Relaxed structures: SrPb3Ti4O12

One point defect at a time was put into SrPb3Ti4O12: O vacancy (site 3 of 5); Pb vacancy (site 1 of 3); O interstitial. The perfect cell has 40 atoms. Its lattice was held, and the atoms relaxed.

A neutral O vacancy (site 3 of 5) in SrPb3Ti4O12 (Amm2), 40-atom cell, relaxed in r2SCAN:
39
Lattice="0 -7.7173 0 7.7327 0 0 0 0 8.6324" pbc="T T T"
Sr 0 -7.676 0.079
Pb 0 -3.793 0.131
Pb 3.866 -7.697 0.205
Pb 3.866 -3.868 0.235
O 3.866 -5.772 1.721
O 1.952 -3.843 1.723
O 5.781 -3.843 1.723
O 3.866 -1.926 1.742
O 1.943 -7.71 1.807
O 5.789 -7.71 1.807
O 0 -5.706 1.839
O 0 -1.982 1.821
Ti 1.913 -5.799 2.155
Ti 5.82 -5.799 2.155
Ti 1.917 -1.912 2.172
Ti 5.815 -1.912 2.172
O 1.955 -5.661 3.908
O 5.778 -5.661 3.908
O 1.896 -2.04 3.931
O 5.836 -2.04 3.931
Sr 0 -3.968 4.268
Pb 3.866 -3.897 4.43
Pb 3.866 -7.647 4.52
Pb 0 -0.256 4.648
O 2.035 -7.706 6.065
O 5.698 -7.706 6.065
O 0 -5.935 6.142
O 3.866 -5.672 6.074
O 1.757 -3.828 6.135
O 5.976 -3.828 6.135
O 3.866 -1.995 6.055
Ti 1.985 -1.954 6.446
Ti 5.748 -1.954 6.446
Ti 1.903 -5.766 6.479
Ti 5.83 -5.766 6.479
O 1.886 -5.857 8.235
O 5.846 -5.857 8.235
O 1.749 -1.835 8.187
O 5.984 -1.835 8.187

A neutral O vacancy (site 3 of 5) in SrPb3Ti4O12 (Amm2), 40-atom cell, relaxed in PBEsol:
39
Lattice="0 -7.7582 0 7.7686 0 0 0 0 8.1957" pbc="T T T"
Sr 0 -7.711 0.002
Pb 0 -3.812 0.015
Pb 3.884 -7.734 0.102
Pb 3.884 -3.911 0.143
O 1.937 -7.747 1.735
O 5.832 -7.747 1.735
O 3.884 -5.809 1.689
O 1.968 -3.864 1.689
O 5.801 -3.864 1.689
O 3.884 -1.919 1.666
O 0 -5.729 1.764
O 0 -2 1.778
Ti 1.916 -5.838 2.001
Ti 5.852 -5.838 2.001
Ti 1.927 -1.921 2.008
Ti 5.842 -1.921 2.008
O 1.957 -5.708 3.791
O 5.812 -5.708 3.791
O 1.921 -2.013 3.805
O 5.848 -2.013 3.805
Sr 0 -3.968 3.961
Pb 3.884 -3.944 4.077
Pb 3.884 -7.707 4.197
Pb 0 -0.228 4.334
O 2.049 -7.746 5.801
O 5.72 -7.746 5.801
O 3.884 -5.675 5.805
O 3.884 -2.023 5.782
O 0 -5.991 5.87
O 1.722 -3.843 5.857
O 6.046 -3.843 5.857
Ti 1.919 -5.806 6.098
Ti 5.849 -5.806 6.098
Ti 2.004 -1.983 6.076
Ti 5.764 -1.983 6.076
O 1.767 -1.861 7.848
O 6.001 -1.861 7.848
O 1.916 -5.863 7.89
O 5.853 -5.863 7.89

A neutral O vacancy (site 3 of 5) in SrPb3Ti4O12 (Amm2), 40-atom cell, relaxed in r2SCAN+rVV10:
39
Lattice="0 -7.7744 0 7.7839 0 0 0 0 8.1738" pbc="T T T"
Pb 0 -3.831 0.02
Pb 3.892 -7.75 0.094
Pb 3.892 -3.924 0.141
O 1.944 -7.763 1.728
O 5.84 -7.763 1.728
O 3.892 -5.82 1.683
O 1.973 -3.874 1.69
O 5.811 -3.874 1.69
O 3.892 -1.923 1.654
O 0 -5.737 1.763
O 0 -2.011 1.784
Ti 1.921 -5.855 1.996
Ti 5.863 -5.855 1.996
Ti 1.932 -1.926 1.994
Ti 5.852 -1.926 1.994
O 1.963 -5.724 3.784
O 5.821 -5.724 3.784
O 1.931 -2.01 3.791
O 5.853 -2.01 3.791
Sr 0 -3.969 3.933
Pb 3.892 -3.949 4.076
Pb 3.892 -7.733 4.191
Pb 0 -0.236 4.323
O 2.052 -7.758 5.793
O 5.732 -7.758 5.793
O 3.892 -5.689 5.793
O 1.737 -3.851 5.838
O 6.047 -3.851 5.838
O 3.892 -2.017 5.772
O 0 -5.998 5.86
Ti 1.922 -5.816 6.078
Ti 5.862 -5.816 6.078
Ti 2.001 -1.985 6.059
Ti 5.783 -1.985 6.059
O 1.771 -1.869 7.835
O 6.013 -1.869 7.835
O 1.919 -5.87 7.871
O 5.865 -5.87 7.871
Sr 0 -7.724 8.157

A neutral O vacancy (site 3 of 5) in SrPb3Ti4O12 (Amm2), 40-atom cell, relaxed in HSE06 (doubtful: it relaxed to a cell whose proportions differ from the given one's by over 8%):
39
Lattice="0 -7.5876 0 7.5983 0 0 0 0 9.3722" pbc="T T T"
Sr 0 -7.551 0.219
Pb 0 -3.746 0.265
Pb 3.799 -7.57 0.375
Pb 3.799 -3.797 0.363
O 3.799 -5.657 1.829
O 1.907 -3.784 1.797
O 5.691 -3.784 1.797
O 0 -1.925 1.886
O 3.799 -1.918 1.882
O 1.926 -7.578 1.955
O 5.672 -7.578 1.955
O 0 -5.635 1.953
Ti 1.878 -5.683 2.397
Ti 5.72 -5.683 2.397
Ti 1.874 -1.894 2.393
Ti 5.724 -1.894 2.393
O 1.924 -5.511 4.112
O 5.674 -5.511 4.112
O 1.82 -2.067 4.11
O 5.779 -2.067 4.11
Sr 0 -3.91 4.818
Pb 3.799 -7.514 5.039
Pb 3.799 -3.803 4.968
Pb 0 -0.312 5.141
O 3.799 -5.615 6.55
O 1.973 0 6.547
O 5.625 0 6.547
O 0 -5.792 6.615
O 3.799 -1.928 6.591
O 1.765 -3.751 6.65
O 5.833 -3.751 6.65
Ti 1.857 -5.672 7.088
Ti 5.741 -5.672 7.088
Ti 1.946 -1.901 7.093
Ti 5.653 -1.901 7.093
O 1.824 -5.794 8.805
O 5.775 -5.794 8.805
O 1.701 -1.771 8.794
O 5.898 -1.771 8.794

A neutral Pb vacancy (site 1 of 3) in SrPb3Ti4O12 (Amm2), 40-atom cell, relaxed in r2SCAN:
{"group": "Pmm2", "cell": {"a": 7.717, "b": 7.733, "c": 8.632}, "sites": [["O", "2e", 0.2579, 0, 0.6972], ["O", "2e", 0.2643, 0, 0.2335], ["O", "2f", 0.2517, 0.5, 0.1839], ["O", "2f", 0.2558, 0.5, 0.7067], ["O", "2g", 0, 0.2553, 0.2258], ["O", "2g", 0, 0.2602, 0.6997], ["O", "2h", 0.5, 0.2534, 0.182], ["O", "2h", 0.5, 0.258, 0.7134], ["O", "4i", 0.2287, 0.226, 0.9525], ["O", "4i", 0.303, 0.2917, 0.4493], ["Pb", "1b", 0, 0.5, 0.0175], ["Pb", "1b", 0, 0.5, 0.5231], ["Pb", "1c", 0.5, 0, 0.0164], ["Pb", "1d", 0.5, 0.5, 0.0099], ["Pb", "1d", 0.5, 0.5, 0.564], ["Sr", "1a", 0, 0, 0.0338], ["Sr", "1c", 0.5, 0, 0.499], ["Ti", "4i", 0.2406, 0.236, 0.7483], ["Ti", "4i", 0.2544, 0.2552, 0.2507]]}

A neutral Pb vacancy (site 1 of 3) in SrPb3Ti4O12 (Amm2), 40-atom cell, relaxed in PBEsol:
{"group": "Pmm2", "cell": {"a": 7.758, "b": 7.769, "c": 8.196}, "sites": [["O", "2e", 0.2592, 0, 0.6967], ["O", "2e", 0.2618, 0, 0.2348], ["O", "2f", 0.2503, 0.5, 0.1854], ["O", "2f", 0.2547, 0.5, 0.7172], ["O", "2g", 0, 0.2544, 0.2294], ["O", "2g", 0, 0.2571, 0.6978], ["O", "2h", 0.5, 0.2505, 0.1837], ["O", "2h", 0.5, 0.2579, 0.7236], ["O", "4i", 0.2276, 0.2265, 0.9606], ["O", "4i", 0.2997, 0.2896, 0.4571], ["Pb", "1b", 0, 0.5, 0.0053], ["Pb", "1b", 0, 0.5, 0.5105], ["Pb", "1c", 0.5, 0, 0.0041], ["Pb", "1d", 0.5, 0.5, 0.0004], ["Pb", "1d", 0.5, 0.5, 0.5602], ["Sr", "1a", 0, 0, 0.0277], ["Sr", "1c", 0.5, 0, 0.4899], ["Ti", "4i", 0.2406, 0.237, 0.743], ["Ti", "4i", 0.2527, 0.2535, 0.2432]]}

A neutral Pb vacancy (site 1 of 3) in SrPb3Ti4O12 (Amm2), 40-atom cell, relaxed in r2SCAN+rVV10:
{"group": "Pmm2", "cell": {"a": 7.774, "b": 7.784, "c": 8.174}, "sites": [["O", "2e", 0.2581, 0, 0.6964], ["O", "2e", 0.2624, 0, 0.2355], ["O", "2f", 0.2499, 0.5, 0.186], ["O", "2f", 0.2554, 0.5, 0.7168], ["O", "2g", 0, 0.2541, 0.2298], ["O", "2g", 0, 0.2575, 0.6976], ["O", "2h", 0.5, 0.2504, 0.1846], ["O", "2h", 0.5, 0.2584, 0.723], ["O", "4i", 0.2282, 0.2271, 0.9604], ["O", "4i", 0.2996, 0.2901, 0.4582], ["Pb", "1b", 0, 0.5, 0.0055], ["Pb", "1b", 0, 0.5, 0.5101], ["Pb", "1c", 0.5, 0, 0.0041], ["Pb", "1d", 0.5, 0.5, 0.002], ["Pb", "1d", 0.5, 0.5, 0.5608], ["Sr", "1a", 0, 0, 0.0239], ["Sr", "1c", 0.5, 0, 0.488], ["Ti", "4i", 0.2408, 0.237, 0.7419], ["Ti", "4i", 0.2523, 0.2533, 0.2438]]}

A neutral Pb vacancy (site 1 of 3) in SrPb3Ti4O12 (Amm2), 40-atom cell, relaxed in HSE06 (doubtful: it relaxed to a cell whose proportions differ from the given one's by over 8%):
{"group": "Pmm2", "cell": {"a": 7.588, "b": 7.598, "c": 9.372}, "sites": [["O", "2e", 0.257, 0, 0.7002], ["O", "2e", 0.2629, 0, 0.2297], ["O", "2f", 0.2536, 0.5, 0.1865], ["O", "2f", 0.2575, 0.5, 0.6928], ["O", "2g", 0, 0.256, 0.2223], ["O", "2g", 0, 0.2639, 0.7033], ["O", "2h", 0.5, 0.2549, 0.1835], ["O", "2h", 0.5, 0.2579, 0.6996], ["O", "4i", 0.2312, 0.2269, 0.9386], ["O", "4i", 0.3075, 0.2931, 0.4385], ["Pb", "1b", 0, 0.5, 0.0357], ["Pb", "1b", 0, 0.5, 0.5368], ["Pb", "1c", 0.5, 0, 0.0315], ["Pb", "1d", 0.5, 0.5, 0.0259], ["Pb", "1d", 0.5, 0.5, 0.5655], ["Sr", "1a", 0, 0, 0.0412], ["Sr", "1c", 0.5, 0, 0.5167], ["Ti", "4i", 0.2409, 0.2361, 0.7535], ["Ti", "4i", 0.2567, 0.2561, 0.2599]]}

A neutral O interstitial in SrPb3Ti4O12 (Amm2), 40-atom cell, relaxed in r2SCAN:
41
Lattice="0 -7.7173 0 7.7327 0 0 0 0 8.6324" pbc="T T T"
Sr 0.127 -7.548 0.145
Pb 3.863 -7.615 0.235
Pb 3.877 -3.85 0.246
Pb 0.109 -3.848 0.206
O 5.834 -3.793 1.73
O 5.839 -7.692 1.816
O 3.905 -5.729 1.843
O 1.967 -3.823 1.803
O 3.894 -1.897 1.83
O 1.966 -7.655 1.882
O 0.048 -5.695 1.89
O 0.021 -1.941 1.913
Ti 1.977 -5.745 2.243
Ti 5.854 -5.748 2.192
Ti 1.963 -1.872 2.2
Ti 5.835 -1.874 2.251
O 5.895 -5.646 3.935
O 1.974 -1.971 3.937
O 1.929 -5.653 3.997
O 5.849 -1.974 4.016
Sr 0.062 -3.844 4.331
Pb 0.073 -7.658 4.475
Pb 3.881 -7.665 4.539
Pb 3.874 -3.821 4.515
O 0.102 -1.869 5.849
O 1.971 -7.657 6.047
O 5.841 -7.68 6.023
O 3.862 -1.881 5.954
O 0.037 -5.793 6.142
O 3.917 -5.757 6.118
O 1.971 -3.829 6.147
O 5.856 -3.813 6.133
Ti 5.875 -1.909 6.288
Ti 1.945 -1.895 6.435
Ti 1.965 -5.726 6.481
Ti 5.859 -5.744 6.493
O 6.686 -1.803 8.004
O 5.263 -1.856 8.149
O 1.868 -1.799 8.206
O 1.93 -5.813 8.251
O 5.892 -5.838 8.256

A neutral O interstitial in SrPb3Ti4O12 (Amm2), 40-atom cell, relaxed in PBEsol:
41
Lattice="0 -7.7582 0 7.7686 0 0 0 0 8.1957" pbc="T T T"
Sr 0.118 -7.543 0.034
Pb 3.903 -7.654 0.099
Pb 0.125 -3.901 0.099
Pb 3.924 -3.867 0.13
O 1.969 -3.846 1.733
O 5.848 -3.84 1.728
O 3.893 -1.897 1.711
O 1.947 -7.698 1.771
O 5.876 -7.718 1.787
O 3.917 -5.78 1.758
O 0.04 -5.728 1.82
O 7.767 -1.961 1.865
Ti 1.96 -1.873 1.998
Ti 1.996 -5.779 2.059
Ti 5.875 -5.776 2.055
Ti 5.84 -1.875 2.053
O 1.946 -5.711 3.844
O 5.899 -5.694 3.836
O 2.049 -1.947 3.766
O 5.801 -1.966 3.86
Sr 0.053 -3.863 4.011
Pb 0.065 -7.703 4.148
Pb 3.888 -7.72 4.234
Pb 3.884 -3.823 4.197
O 0.103 -1.896 5.475
O 1.953 -7.704 5.803
O 5.846 -7.724 5.787
O 3.916 -5.784 5.842
O 3.882 -1.897 5.78
O 0.028 -5.825 5.889
O 1.95 -3.848 5.85
O 5.866 -3.828 5.882
Ti 5.875 -1.917 5.923
Ti 5.882 -5.767 6.115
Ti 1.982 -5.749 6.103
Ti 1.938 -1.904 6.075
O 6.84 -1.822 7.527
O 5.881 -5.852 7.914
O 1.959 -5.814 7.913
O 1.846 -1.844 7.872
O 5.503 -1.857 8.039

A neutral O interstitial in SrPb3Ti4O12 (Amm2), 40-atom cell, relaxed in r2SCAN+rVV10:
41
Lattice="0 -7.7744 0 7.7839 0 0 0 0 8.1738" pbc="T T T"
Sr 0.117 -7.556 0.002
Pb 3.914 -7.67 0.092
Pb 0.124 -3.91 0.091
Pb 3.929 -3.877 0.129
O 1.967 -3.855 1.737
O 5.858 -3.849 1.733
O 3.896 -1.905 1.716
O 1.952 -7.715 1.762
O 5.883 -7.736 1.771
O 3.923 -5.793 1.752
O 0.038 -5.74 1.813
O 7.78 -1.97 1.871
Ti 1.999 -5.794 2.047
Ti 5.887 -5.79 2.044
Ti 1.969 -1.874 1.99
Ti 5.859 -1.877 2.043
O 1.951 -5.73 3.834
O 5.91 -5.717 3.827
O 2.052 -1.943 3.761
O 5.812 -1.961 3.852
Sr 0.053 -3.867 3.98
Pb 0.069 -7.723 4.135
Pb 3.9 -7.736 4.223
Pb 3.892 -3.824 4.178
O 0.104 -1.893 5.47
O 1.959 -7.72 5.796
O 5.862 -7.742 5.791
O 3.926 -5.796 5.824
O 1.96 -3.855 5.831
O 3.893 -1.9 5.767
O 0.03 -5.84 5.879
O 5.879 -3.834 5.866
Ti 5.889 -1.919 5.913
Ti 1.988 -5.757 6.081
Ti 5.893 -5.773 6.094
Ti 1.942 -1.909 6.056
O 6.845 -1.833 7.526
O 5.888 -5.855 7.895
O 1.969 -5.819 7.892
O 1.846 -1.855 7.855
O 5.502 -1.871 8.024
